Relaxed structures from a DFT study of C on N's site next to interstitial H in AlN (P63mc)

They can include metastable forms and reference structures, such as a clean host or a free molecule. Learned potentials proposed many of the starting structures, and made any amorphous part.

A periodic cell (Al150CHN149, charge +1, net moment 1 μB), relaxed in DD-r2SCAN (23.6% exact exchange):
301
Lattice="15.468 0 0 -7.734 13.3956 0 0 0 14.8518" pbc="T T T"
Al 9.266 1.797 0
Al 12.388 1.797 0
Al 1.548 4.468 -0.001
Al 4.638 4.468 -0.001
Al 10.827 4.467 -0.001
Al 3.093 7.144 0.001
H 3.093 11.385 1.625
N 0.005 1.793 1.889
N 3.093 1.793 1.889
N 6.18 1.793 1.889
N 9.276 1.784 1.89
N 12.378 1.784 1.89
N -1.547 4.463 1.89
N 1.548 4.47 1.89
N 4.638 4.47 1.89
N 7.732 4.463 1.89
N 10.827 4.46 1.891
N -3.095 7.14 1.89
N -0.004 7.137 1.889
N 6.19 7.137 1.889
N 9.281 7.14 1.89
N 3.093 7.152 1.893
N -4.641 9.822 1.89
N -1.554 9.822 1.892
N 1.527 9.82 1.895
N 4.659 9.82 1.895
N 7.74 9.822 1.892
C 3.093 12.431 1.938
N -6.17 12.508 1.886
N -3.112 12.508 1.886
N -0.072 12.515 1.883
N 6.258 12.515 1.883
Al 1.552 0.898 2.474
Al 4.634 0.898 2.474
Al 7.716 0.903 2.479
Al 10.827 0.949 2.496
Al 13.938 0.903 2.479
Al 0.004 3.578 2.475
Al 3.093 3.576 2.475
Al 6.182 3.578 2.475
Al 9.276 3.579 2.477
Al 12.378 3.579 2.477
Al -1.551 6.247 2.476
Al 7.737 6.247 2.476
Al 10.827 6.248 2.475
Al 1.546 6.251 2.476
Al 4.64 6.251 2.476
Al -3.101 8.923 2.476
Al -0.021 8.909 2.478
Al 3.093 8.926 2.488
Al 6.206 8.909 2.478
Al 9.286 8.923 2.476
Al -4.641 11.607 2.477
Al -1.598 11.606 2.479
Al 1.356 11.574 2.525
Al 4.829 11.574 2.525
Al 7.783 11.606 2.48
N 1.547 0.893 4.366
N 4.639 0.893 4.366
N 7.731 0.892 4.369
N 10.827 0.888 4.369
N 13.923 0.892 4.369
N 0 3.574 4.366
N 3.093 3.574 4.366
N 6.186 3.574 4.366
N 9.28 3.567 4.366
N 12.374 3.567 4.366
N -1.549 6.249 4.366
N 7.734 6.249 4.366
N 10.827 6.248 4.365
N 1.546 6.254 4.366
N 4.64 6.254 4.366
N -3.096 8.928 4.366
N -0.003 8.929 4.368
N 3.093 8.936 4.373
N 6.189 8.929 4.368
N 9.281 8.928 4.366
N -4.641 11.607 4.367
N -1.553 11.609 4.369
N 1.529 11.608 4.38
N 4.657 11.608 4.381
N 7.739 11.609 4.369
Al 0.005 1.791 4.953
Al 3.093 1.789 4.951
Al 6.181 1.791 4.953
Al 9.274 1.787 4.959
Al 12.38 1.787 4.959
Al -1.546 4.465 4.952
Al 1.547 4.467 4.952
Al 4.639 4.467 4.952
Al 7.732 4.465 4.952
Al 10.827 4.464 4.952
Al -3.096 7.141 4.952
Al -0.003 7.14 4.954
Al 3.093 7.141 4.954
Al 6.189 7.14 4.954
Al 9.281 7.141 4.952
Al -4.641 9.821 4.953
Al -1.553 9.82 4.955
Al 1.541 9.81 4.966
Al 4.645 9.81 4.966
Al 7.739 9.82 4.955
Al -6.181 12.505 4.956
Al -3.101 12.505 4.956
Al -0.023 12.512 4.974
Al 3.093 12.5 4.953
Al 6.208 12.512 4.975
N 0 1.787 6.842
N 3.093 1.788 6.841
N 6.186 1.787 6.842
N 9.281 1.783 6.847
N 12.372 1.783 6.847
N -1.548 4.464 6.841
N 1.546 4.467 6.842
N 4.64 4.467 6.842
N 7.734 4.464 6.841
N 10.827 4.463 6.841
N -3.095 7.143 6.841
N -0.001 7.144 6.843
N 3.093 7.146 6.843
N 6.187 7.144 6.843
N 9.28 7.143 6.841
N -4.641 9.823 6.842
N -1.548 9.823 6.844
N 7.734 9.823 6.844
N -6.187 12.504 6.844
N -3.095 12.504 6.844
N 3.093 12.499 6.842
N 1.545 9.824 6.851
N 4.641 9.824 6.851
N -0.002 12.503 6.855
N 6.188 12.503 6.855
Al 1.548 0.895 7.427
Al 4.638 0.895 7.427
Al 7.729 0.897 7.431
Al 10.827 0.891 7.434
Al 13.925 0.897 7.432
Al 0.001 3.574 7.426
Al 3.093 3.574 7.426
Al 6.185 3.574 7.426
Al 9.28 3.574 7.426
Al 12.374 3.574 7.426
Al -1.549 6.25 7.426
Al 1.546 6.251 7.428
Al 4.64 6.251 7.428
Al 7.734 6.25 7.426
Al 10.827 6.25 7.426
Al -3.096 8.928 7.427
Al -0.005 8.928 7.43
Al 3.093 8.927 7.432
Al 6.191 8.928 7.43
Al 9.282 8.928 7.427
Al -4.641 11.608 7.428
Al -1.554 11.607 7.432
Al 1.545 11.609 7.437
Al 4.64 11.609 7.437
Al 7.74 11.607 7.432
N 1.547 0.894 9.317
N 4.639 0.894 9.317
N 7.731 0.895 9.32
N 10.827 0.89 9.33
N 13.923 0.895 9.32
N 0 3.573 9.317
N 3.093 3.574 9.317
N 6.186 3.573 9.317
N 9.28 3.574 9.316
N 12.374 3.573 9.316
N -1.548 6.251 9.317
N 1.546 6.253 9.318
N 4.64 6.253 9.318
N 7.734 6.251 9.317
N 10.827 6.25 9.316
N -3.095 8.929 9.317
N -0.002 8.93 9.319
N 3.093 8.93 9.321
N 6.188 8.93 9.319
N 9.281 8.929 9.317
N -4.641 11.609 9.317
N -1.55 11.608 9.32
N 1.548 11.611 9.333
N 4.638 11.611 9.333
N 7.736 11.608 9.32
Al 0.004 1.789 9.901
Al 3.093 1.788 9.901
Al 6.182 1.789 9.901
Al 9.274 1.792 9.896
Al 12.38 1.792 9.896
Al -1.546 4.467 9.9
Al 1.547 4.466 9.901
Al 4.639 4.466 9.901
Al 7.732 4.467 9.9
Al 10.827 4.467 9.9
Al -3.095 7.143 9.9
Al -0.002 7.142 9.901
Al 3.093 7.142 9.903
Al 6.188 7.142 9.901
Al 9.281 7.143 9.9
Al -4.641 9.822 9.9
Al -1.551 9.821 9.901
Al 1.544 9.816 9.899
Al 4.642 9.816 9.899
Al 7.737 9.821 9.901
Al -6.185 12.504 9.9
Al -3.098 12.504 9.9
Al -0.009 12.505 9.897
Al 3.093 12.503 9.914
Al 6.195 12.505 9.897
N 0.002 1.789 11.792
N 3.093 1.789 11.792
N 6.184 1.789 11.792
N 9.273 1.792 11.788
N 12.381 1.792 11.788
N -1.546 4.466 11.791
N 1.547 4.467 11.792
N 4.639 4.467 11.792
N 7.732 4.466 11.791
N 10.827 4.464 11.792
N -3.095 7.143 11.792
N -0.001 7.143 11.792
N 3.093 7.146 11.795
N 6.187 7.143 11.792
N 9.28 7.143 11.792
N -4.641 9.823 11.791
N -1.549 9.823 11.792
N 1.543 9.817 11.793
N 4.642 9.817 11.793
N 7.735 9.823 11.792
N -6.185 12.505 11.791
N -3.097 12.505 11.791
N -0.01 12.506 11.79
N 3.093 12.504 11.836
N 6.196 12.506 11.79
Al 10.827 0.928 12.339
Al 1.517 11.596 12.345
Al 4.668 11.596 12.345
Al 1.549 0.895 12.374
Al 4.637 0.895 12.374
Al 7.726 0.898 12.372
Al 13.927 0.898 12.372
Al 0.002 3.575 12.375
Al 3.093 3.574 12.375
Al 6.184 3.575 12.375
Al 9.277 3.58 12.374
Al 12.377 3.58 12.374
Al -1.549 6.251 12.374
Al 1.546 6.251 12.376
Al 4.64 6.251 12.376
Al 7.735 6.251 12.374
Al 10.827 6.252 12.375
Al -3.097 8.928 12.375
Al -0.009 8.924 12.373
Al 3.093 8.927 12.377
Al 6.194 8.924 12.374
Al 9.283 8.928 12.375
Al -4.641 11.608 12.373
Al -1.559 11.608 12.372
Al 7.744 11.608 12.372
N 1.547 0.894 14.266
N 4.639 0.894 14.266
N 7.732 0.895 14.266
N 10.827 0.921 14.252
N 13.922 0.895 14.266
N 0 3.575 14.266
N 3.093 3.575 14.266
N 6.185 3.575 14.266
N 9.279 3.574 14.267
N 12.375 3.574 14.267
N 10.827 6.249 14.266
N -1.549 6.251 14.266
N 1.547 6.255 14.268
N 4.639 6.255 14.268
N 7.735 6.251 14.266
N -3.096 8.928 14.266
N -0.007 8.929 14.267
N 3.093 8.939 14.275
N 6.193 8.929 14.267
N 9.282 8.928 14.267
N -4.641 11.607 14.263
N -1.555 11.607 14.263
N 1.529 11.606 14.258
N 4.657 11.606 14.258
N 7.741 11.607 14.263
Al 3.093 12.52 14.562
Al 0.006 1.792 14.85
Al 6.179 1.792 14.85
Al -1.545 4.468 14.85
Al 7.731 4.468 14.85
Al -0.004 7.14 14.849
Al 6.19 7.14 14.849
Al -4.641 9.822 14.85
Al -1.556 9.822 14.85
Al 1.533 9.809 14.847
Al 4.653 9.809 14.847
Al 7.742 9.822 14.85
Al -6.18 12.504 14.847
Al -3.102 12.504 14.847
Al -0.027 12.511 14.845
Al 6.212 12.511 14.845
Al 3.093 1.79 14.85
Al -3.096 7.142 14.85
Al 9.282 7.142 14.85

A periodic cell (Al150CHN149), relaxed in DD-r2SCAN (23.6% exact exchange):
301
Lattice="15.468 0 0 -7.734 13.3956 0 0 0 14.8518" pbc="T T T"
Al -0.002 1.784 0
Al 9.281 1.784 0
Al 12.374 1.784 0.001
Al -1.548 4.463 0
Al 10.828 4.463 0
Al -3.094 7.144 0
Al -4.641 9.823 0.001
Al -1.548 9.823 0.001
Al 1.545 9.822 -0.001
Al 4.64 9.818 0.001
Al 7.734 9.822 -0.001
Al -6.188 12.501 0
Al -3.094 12.502 -0.001
Al 0 12.501 0
Al 3.093 12.5 0.002
Al 6.186 12.5 0.002
N 4.64 4.422 1.845
N -0.002 1.783 1.891
N 3.09 1.78 1.887
N 6.19 1.78 1.887
N 9.282 1.783 1.891
N 12.374 1.783 1.891
N -1.548 4.463 1.891
N 1.545 4.464 1.888
N 7.734 4.464 1.888
N 10.828 4.463 1.891
N -3.094 7.145 1.89
N -0.004 7.144 1.889
N 3.083 7.139 1.86
N 6.197 7.139 1.86
N 9.283 7.144 1.889
N -4.64 9.824 1.892
N -1.549 9.824 1.892
N 1.543 9.821 1.891
N 4.64 9.811 1.898
N 7.736 9.821 1.891
N -6.188 12.501 1.891
N -3.094 12.502 1.89
N 0 12.501 1.891
N 3.094 12.498 1.893
N 6.185 12.498 1.893
Al 4.64 6.203 2.366
Al 1.545 0.89 2.474
Al 4.64 0.893 2.472
Al 7.735 0.89 2.474
Al 10.828 0.889 2.475
Al 13.92 0.889 2.475
Al -0.002 3.57 2.474
Al 3.09 3.565 2.467
Al 6.189 3.565 2.467
Al 9.281 3.57 2.474
Al 12.374 3.569 2.475
Al -1.55 6.25 2.474
Al 1.544 6.251 2.474
Al 7.736 6.251 2.474
Al 10.829 6.25 2.474
Al -3.094 8.93 2.475
Al -0.004 8.929 2.476
Al 3.084 8.92 2.472
Al 6.195 8.92 2.472
Al 9.283 8.929 2.476
Al -4.641 11.61 2.475
Al -1.548 11.61 2.475
Al 1.545 11.607 2.475
Al 4.64 11.601 2.478
Al 7.734 11.607 2.475
H 4.64 7.343 3.982
C 4.64 6.323 4.349
N 1.547 0.896 4.366
N 4.64 0.897 4.364
N 7.733 0.896 4.366
N 10.828 0.889 4.367
N 13.919 0.889 4.367
N -0.005 3.568 4.366
N 3.091 3.576 4.36
N 6.188 3.576 4.36
N 9.284 3.568 4.366
N 12.374 3.568 4.366
N -1.56 6.249 4.365
N 1.497 6.249 4.369
N 7.783 6.249 4.369
N 10.839 6.249 4.365
N -3.094 8.932 4.367
N -0.008 8.933 4.369
N 3.075 8.931 4.375
N 6.205 8.931 4.375
N 9.288 8.933 4.369
N -4.64 11.614 4.366
N -1.549 11.614 4.366
N 1.542 11.615 4.367
N 4.64 11.602 4.37
N 7.737 11.615 4.367
Al -0.002 1.784 4.949
Al 3.093 1.791 4.947
Al 6.186 1.791 4.947
Al 9.282 1.784 4.949
Al -1.55 4.464 4.95
Al 1.539 4.464 4.949
Al 4.64 4.477 4.937
Al 7.74 4.464 4.949
Al 10.83 4.464 4.95
Al -3.094 12.508 4.949
Al 12.374 1.783 4.951
Al -3.094 7.146 4.952
Al -0.03 7.148 4.955
Al 2.99 7.149 5.018
Al 6.29 7.149 5.018
Al 9.31 7.148 4.955
Al -4.637 9.829 4.952
Al -1.551 9.829 4.952
Al 1.536 9.834 4.953
Al 4.64 9.816 4.96
Al 7.744 9.834 4.953
Al -6.185 12.507 4.951
Al -0.003 12.507 4.951
Al 3.093 12.5 4.951
Al 6.186 12.5 4.951
N -0.002 1.786 6.841
N 3.093 1.792 6.839
N 6.187 1.792 6.839
N 9.281 1.786 6.841
N 12.374 1.785 6.842
N -1.549 4.466 6.842
N 1.543 4.469 6.843
N 4.64 4.473 6.833
N 7.737 4.469 6.843
N 10.829 4.466 6.842
N -3.094 7.148 6.843
N -0.011 7.148 6.848
N 9.291 7.148 6.848
N -4.639 9.828 6.843
N -1.55 9.828 6.843
N 1.54 9.83 6.846
N 7.739 9.83 6.846
N -6.186 12.507 6.842
N -3.094 12.508 6.841
N -0.003 12.507 6.842
N 3.093 12.502 6.843
N 6.187 12.502 6.843
N 3.062 7.156 6.889
N 6.218 7.156 6.889
N 4.64 9.82 6.85
Al 1.547 0.897 7.424
Al 4.64 0.898 7.423
Al 7.732 0.897 7.424
Al 10.827 0.892 7.426
Al 13.92 0.892 7.426
Al -0.003 3.571 7.425
Al 3.094 3.579 7.422
Al 6.186 3.579 7.422
Al 9.282 3.571 7.425
Al 12.374 3.571 7.426
Al 1.526 6.249 7.449
Al 7.754 6.249 7.449
Al -1.553 6.251 7.43
Al 4.64 6.263 7.41
Al 10.833 6.251 7.43
Al -3.094 8.933 7.428
Al -0.005 8.934 7.43
Al 3.085 8.943 7.444
Al 6.194 8.943 7.444
Al 9.284 8.934 7.43
Al -4.64 11.614 7.426
Al -1.549 11.614 7.426
Al 1.543 11.615 7.428
Al 4.64 11.611 7.428
Al 7.736 11.615 7.428
N 1.546 0.895 9.315
N 4.64 0.895 9.313
N 7.733 0.895 9.315
N 10.827 0.893 9.317
N 13.92 0.893 9.317
N -0.003 3.571 9.316
N 3.093 3.575 9.314
N 6.187 3.575 9.314
N 9.282 3.571 9.316
N 12.374 3.571 9.317
N 1.537 6.25 9.332
N 7.742 6.25 9.332
N -1.55 6.251 9.32
N 4.64 6.255 9.311
N 10.83 6.251 9.32
N -3.094 8.932 9.319
N -0.003 8.932 9.32
N 3.091 8.938 9.33
N 6.188 8.938 9.33
N 9.282 8.932 9.32
N -4.641 11.612 9.317
N -1.548 11.612 9.317
N 1.545 11.613 9.319
N 4.64 11.612 9.319
N 7.735 11.613 9.319
Al -0.001 1.786 9.901
Al 3.093 1.788 9.896
Al 6.186 1.788 9.896
Al 9.281 1.786 9.901
Al 12.374 1.785 9.902
Al -1.548 4.464 9.902
Al 1.543 4.462 9.902
Al 4.64 4.47 9.895
Al 7.736 4.462 9.902
Al 10.828 4.464 9.902
Al -3.094 7.146 9.904
Al -0.007 7.147 9.907
Al 3.092 7.146 9.897
Al 6.188 7.146 9.897
Al 9.286 7.147 9.907
Al -4.64 9.826 9.903
Al -1.549 9.826 9.903
Al 1.542 9.828 9.906
Al 4.64 9.829 9.908
Al 7.737 9.828 9.906
Al -6.187 12.505 9.901
Al -3.094 12.505 9.9
Al -0.002 12.505 9.901
Al 3.093 12.503 9.903
Al 6.187 12.503 9.903
N -0.002 1.785 11.792
N 3.092 1.784 11.787
N 6.187 1.784 11.787
N 9.281 1.785 11.792
N 12.374 1.785 11.793
N -1.548 4.464 11.793
N 1.543 4.462 11.789
N 4.64 4.464 11.788
N 7.737 4.462 11.789
N 10.828 4.464 11.793
N -3.094 7.145 11.794
N -0.005 7.146 11.795
N 3.092 7.144 11.791
N 6.188 7.144 11.791
N 9.284 7.146 11.795
N -4.64 9.825 11.793
N -1.548 9.825 11.793
N 1.543 9.825 11.795
N 4.64 9.826 11.795
N 7.736 9.825 11.795
N -6.188 12.503 11.792
N -3.094 12.503 11.791
N -0.001 12.503 11.792
N 3.093 12.502 11.794
N 6.186 12.502 11.794
Al 1.546 0.893 12.375
Al 4.64 0.893 12.373
Al 7.734 0.893 12.375
Al 10.827 0.892 12.378
Al 13.92 0.892 12.378
Al -0.002 3.57 12.377
Al 3.09 3.569 12.366
Al 6.19 3.569 12.366
Al 9.282 3.57 12.377
Al 12.374 3.571 12.377
Al 1.543 6.249 12.369
Al 7.737 6.249 12.369
Al -1.549 6.25 12.378
Al 4.64 6.251 12.37
Al 10.828 6.25 12.378
Al -3.094 8.931 12.378
Al -0.003 8.931 12.379
Al 3.092 8.932 12.372
Al 6.188 8.932 12.372
Al 9.282 8.931 12.379
Al -4.641 11.61 12.377
Al -1.548 11.61 12.377
Al 1.545 11.61 12.378
Al 4.64 11.609 12.381
Al 7.734 11.61 12.378
N 1.544 0.89 14.266
N 4.64 0.892 14.264
N 7.735 0.89 14.266
N 10.828 0.89 14.269
N 13.92 0.89 14.269
N -0.003 3.569 14.267
N 3.085 3.565 14.253
N 6.194 3.565 14.253
N 9.282 3.569 14.267
N 12.374 3.57 14.268
N -1.549 6.249 14.268
N 1.54 6.247 14.257
N 4.64 6.246 14.263
N 7.74 6.247 14.257
N 10.829 6.249 14.268
N -3.094 8.93 14.268
N -0.002 8.93 14.269
N 3.092 8.932 14.262
N 6.188 8.932 14.262
N 9.281 8.93 14.269
N -4.641 11.609 14.268
N -1.548 11.609 14.268
N 1.546 11.609 14.269
N 4.64 11.606 14.272
N 7.733 11.609 14.269
Al 3.091 1.783 14.848
Al 6.189 1.783 14.848
Al 4.64 4.446 14.817
Al 1.545 4.463 14.847
Al 7.735 4.463 14.847
Al 3.084 7.144 14.831
Al 6.196 7.144 14.831
Al -0.002 7.143 14.85
Al 9.282 7.143 14.85

A periodic cell (Al150CHN149, charge -2), relaxed in DD-r2SCAN (23.6% exact exchange):
301
Lattice="15.468 0 0 -7.734 13.3956 0 0 0 14.8518" pbc="T T T"
Al 0 1.786 0.009
Al 3.093 1.79 0.005
Al 6.185 1.791 0
Al 9.28 1.788 0.004
Al 12.374 1.786 0.008
Al -1.547 4.466 0.009
Al 1.55 4.468 0.005
Al 10.824 4.47 0.008
Al -3.099 7.143 0.006
Al 0.003 7.143 0.005
Al -1.546 9.822 0.002
Al 1.55 9.82 0
Al -6.191 12.5 0.006
Al -3.095 12.505 0.002
Al 0 12.503 0.002
Al 3.094 12.501 0.004
Al 6.189 12.498 0.008
N 6.199 7.152 1.834
N -0.001 1.786 1.897
N 3.091 1.784 1.892
N 6.186 1.781 1.886
N 9.281 1.784 1.891
N 12.375 1.787 1.898
N 7.73 4.447 1.859
N -1.548 4.465 1.897
N 1.548 4.466 1.893
N 4.641 4.456 1.862
N 10.824 4.471 1.897
N -3.101 7.144 1.895
N -0.004 7.144 1.892
N 9.281 7.147 1.858
N 3.085 7.15 1.862
N -4.622 9.835 1.859
N -1.545 9.825 1.889
N 1.542 9.826 1.886
N 4.622 9.83 1.859
N 7.736 9.823 1.858
N -6.191 12.497 1.895
N -3.092 12.505 1.889
N -0.001 12.503 1.89
N 3.092 12.505 1.891
N 6.19 12.497 1.897
Al 9.292 8.938 2.444
Al 1.547 0.887 2.483
Al 4.64 0.896 2.479
Al 7.731 0.895 2.478
Al 10.826 0.893 2.481
Al 13.922 0.886 2.485
Al 0.004 3.575 2.485
Al 3.106 3.581 2.487
Al 6.179 3.579 2.48
Al 9.271 3.577 2.479
Al 12.368 3.577 2.485
Al 7.725 6.243 2.452
Al -1.552 6.255 2.483
Al 1.56 6.259 2.487
Al 4.659 6.263 2.524
Al 10.804 6.265 2.503
Al -3.096 8.933 2.476
Al 0.002 8.93 2.479
Al 3.095 8.921 2.48
Al 6.175 8.928 2.452
Al -4.64 11.607 2.476
Al -1.547 11.61 2.477
Al 1.547 11.607 2.478
Al 4.639 11.6 2.479
Al 7.734 11.582 2.503
N 7.779 6.168 4.293
N 6.137 9.011 4.293
N 9.368 8.981 4.289
N 1.541 0.879 4.372
N 4.64 0.885 4.369
N 7.737 0.883 4.368
N 10.827 0.893 4.37
N 13.922 0.886 4.373
N 3.085 3.544 4.372
N 6.195 3.524 4.366
N -0.001 3.572 4.374
N 9.286 3.555 4.368
N 12.368 3.577 4.373
N -1.562 6.255 4.372
N 1.518 6.259 4.372
C 4.695 6.283 4.427
N 10.798 6.276 4.388
N -3.076 8.936 4.366
N -0.008 8.935 4.369
N 3.056 8.962 4.366
N -4.627 11.622 4.366
N -1.545 11.611 4.369
N 1.539 11.618 4.368
N 4.627 11.623 4.368
N 7.74 11.573 4.388
Al 1.562 4.474 4.948
Al 7.722 4.456 4.934
Al -4.623 9.834 4.939
Al 4.626 9.818 4.934
Al 0.001 1.782 4.952
Al 3.09 1.778 4.952
Al 6.188 1.775 4.954
Al 9.28 1.785 4.952
Al 12.374 1.786 4.95
Al -1.55 4.469 4.952
Al 4.654 4.479 4.959
Al 10.809 4.489 4.95
Al -3.119 7.148 4.953
Al -0.01 7.146 4.952
Al 3.112 7.15 4.959
Al 6.306 7.213 4.987
Al 9.165 7.221 4.988
Al 7.742 9.686 4.988
Al -1.545 9.824 4.954
Al 1.537 9.831 4.954
Al -6.197 12.479 4.953
Al -3.092 12.504 4.954
Al -0.001 12.503 4.953
Al 3.092 12.504 4.952
Al 6.198 12.475 4.95
H 7.748 8.046 5.556
N -0.001 1.786 6.846
N 3.09 1.775 6.847
N 6.19 1.773 6.849
N 9.281 1.783 6.846
N 12.373 1.786 6.844
N -1.548 4.465 6.846
N 1.544 4.464 6.847
N 7.734 4.463 6.843
N 10.832 4.458 6.848
N -3.086 7.146 6.849
N -0.012 7.147 6.847
N -4.638 9.825 6.842
N -1.548 9.826 6.847
N 1.537 9.833 6.849
N 4.638 9.826 6.843
N -6.183 12.509 6.849
N -3.092 12.501 6.847
N -0.002 12.502 6.846
N 3.09 12.505 6.846
N 6.183 12.511 6.848
N 4.636 4.421 6.877
N 6.188 7.145 6.941
N 9.322 7.128 6.908
N 3.053 7.163 6.877
N 7.74 9.868 6.908
Al 1.547 0.892 7.426
Al 4.639 0.892 7.426
Al 7.735 0.891 7.428
Al 10.827 0.893 7.426
Al 13.919 0.894 7.424
Al 0.001 3.573 7.423
Al 3.091 3.564 7.428
Al 6.189 3.569 7.426
Al 9.278 3.576 7.42
Al 12.374 3.57 7.424
Al 4.628 6.245 7.356
Al 10.843 6.243 7.436
Al -1.548 6.252 7.426
Al 1.538 6.254 7.428
Al 7.74 6.259 7.441
Al -3.097 8.93 7.425
Al -0.002 8.93 7.426
Al 3.091 8.934 7.426
Al 6.196 8.933 7.441
Al 9.274 8.927 7.437
Al -4.644 11.607 7.425
Al -1.548 11.609 7.427
Al 1.545 11.612 7.428
Al 4.642 11.606 7.42
Al 7.734 11.628 7.436
N 1.545 0.895 9.321
N 4.639 0.891 9.32
N 7.736 0.89 9.32
N 10.828 0.894 9.319
N 13.919 0.897 9.319
N -0.005 3.57 9.319
N 3.082 3.563 9.323
N 6.193 3.564 9.322
N 9.285 3.568 9.317
N 12.377 3.569 9.319
N -1.547 6.249 9.321
N 1.533 6.246 9.323
N 4.625 6.243 9.301
N 7.743 6.241 9.337
N 10.843 6.243 9.333
N -3.092 8.931 9.32
N -0.003 8.931 9.32
N 3.089 8.94 9.322
N 6.183 8.944 9.337
N 9.287 8.935 9.334
N -4.64 11.612 9.32
N -1.547 11.61 9.32
N 1.545 11.613 9.32
N 4.638 11.616 9.317
N 7.734 11.628 9.333
Al -0.001 1.787 9.902
Al 3.091 1.785 9.902
Al 6.187 1.785 9.899
Al 9.281 1.786 9.9
Al 12.375 1.787 9.903
Al -1.547 4.464 9.902
Al 1.543 4.464 9.9
Al 4.636 4.467 9.877
Al 7.736 4.461 9.899
Al 10.83 4.461 9.902
Al -3.09 7.143 9.904
Al -0.002 7.143 9.902
Al 3.093 7.141 9.877
Al 6.176 7.138 9.863
Al 9.287 7.141 9.892
Al -4.639 9.825 9.902
Al -1.547 9.823 9.901
Al 1.545 9.825 9.899
Al 4.637 9.828 9.899
Al 7.734 9.831 9.892
Al -6.187 12.507 9.904
Al -3.094 12.503 9.901
Al 0 12.503 9.903
Al 3.093 12.504 9.9
Al 6.184 12.508 9.902
N -0.002 1.786 11.796
N 3.092 1.783 11.793
N 6.187 1.78 11.789
N 9.281 1.783 11.791
N 12.374 1.786 11.796
N -1.548 4.464 11.796
N 1.542 4.463 11.791
N 4.637 4.46 11.775
N 7.737 4.457 11.788
N 10.83 4.46 11.793
N -3.089 7.145 11.794
N -0.004 7.145 11.793
N 3.087 7.145 11.775
N 6.184 7.143 11.768
N 9.287 7.144 11.785
N -4.635 9.827 11.793
N -1.546 9.825 11.791
N 1.541 9.827 11.789
N 4.634 9.831 11.788
N 7.736 9.829 11.785
N -6.185 12.507 11.794
N -3.092 12.503 11.791
N -0.001 12.503 11.794
N 3.091 12.505 11.791
N 6.184 12.508 11.793
Al 1.546 0.894 12.382
Al 4.639 0.894 12.377
Al 7.733 0.894 12.377
Al 10.827 0.893 12.379
Al 13.92 0.893 12.383
Al 0 3.573 12.382
Al 3.094 3.573 12.37
Al 6.183 3.572 12.363
Al 9.281 3.571 12.376
Al 12.374 3.572 12.383
Al -1.547 6.251 12.382
Al 1.548 6.252 12.37
Al 4.638 6.25 12.352
Al 7.731 6.251 12.352
Al 10.828 6.25 12.371
Al -3.091 8.929 12.375
Al 0 8.93 12.377
Al 3.091 8.928 12.363
Al 6.185 8.929 12.352
Al 9.28 8.931 12.363
Al -4.641 11.613 12.375
Al -1.547 11.61 12.377
Al 1.547 11.609 12.377
Al 4.639 11.611 12.376
Al 7.733 11.611 12.371
N 6.184 3.568 14.247
N 4.636 6.249 14.236
N 7.736 6.247 14.237
N 3.088 8.93 14.247
N 6.184 8.935 14.237
N 9.284 8.933 14.249
N 1.545 0.893 14.271
N 4.639 0.893 14.266
N 7.734 0.893 14.266
N 10.828 0.894 14.269
N 13.92 0.893 14.274
N -0.001 3.572 14.272
N 3.089 3.57 14.257
N 9.285 3.569 14.262
N 12.374 3.572 14.274
N 1.543 6.249 14.257
N 10.831 6.249 14.257
N -1.548 6.25 14.271
N -3.089 8.928 14.261
N -0.001 8.93 14.266
N -4.641 11.616 14.261
N -1.547 11.61 14.267
N 1.546 11.61 14.266
N 4.64 11.616 14.262
N 7.733 11.614 14.257
Al 4.64 4.47 14.845
Al 7.729 4.463 14.835
Al 3.097 7.143 14.845
Al 6.185 7.144 14.827
Al 9.277 7.143 14.836
Al -4.637 9.826 14.837
Al 4.636 9.821 14.835
Al 7.73 9.821 14.836
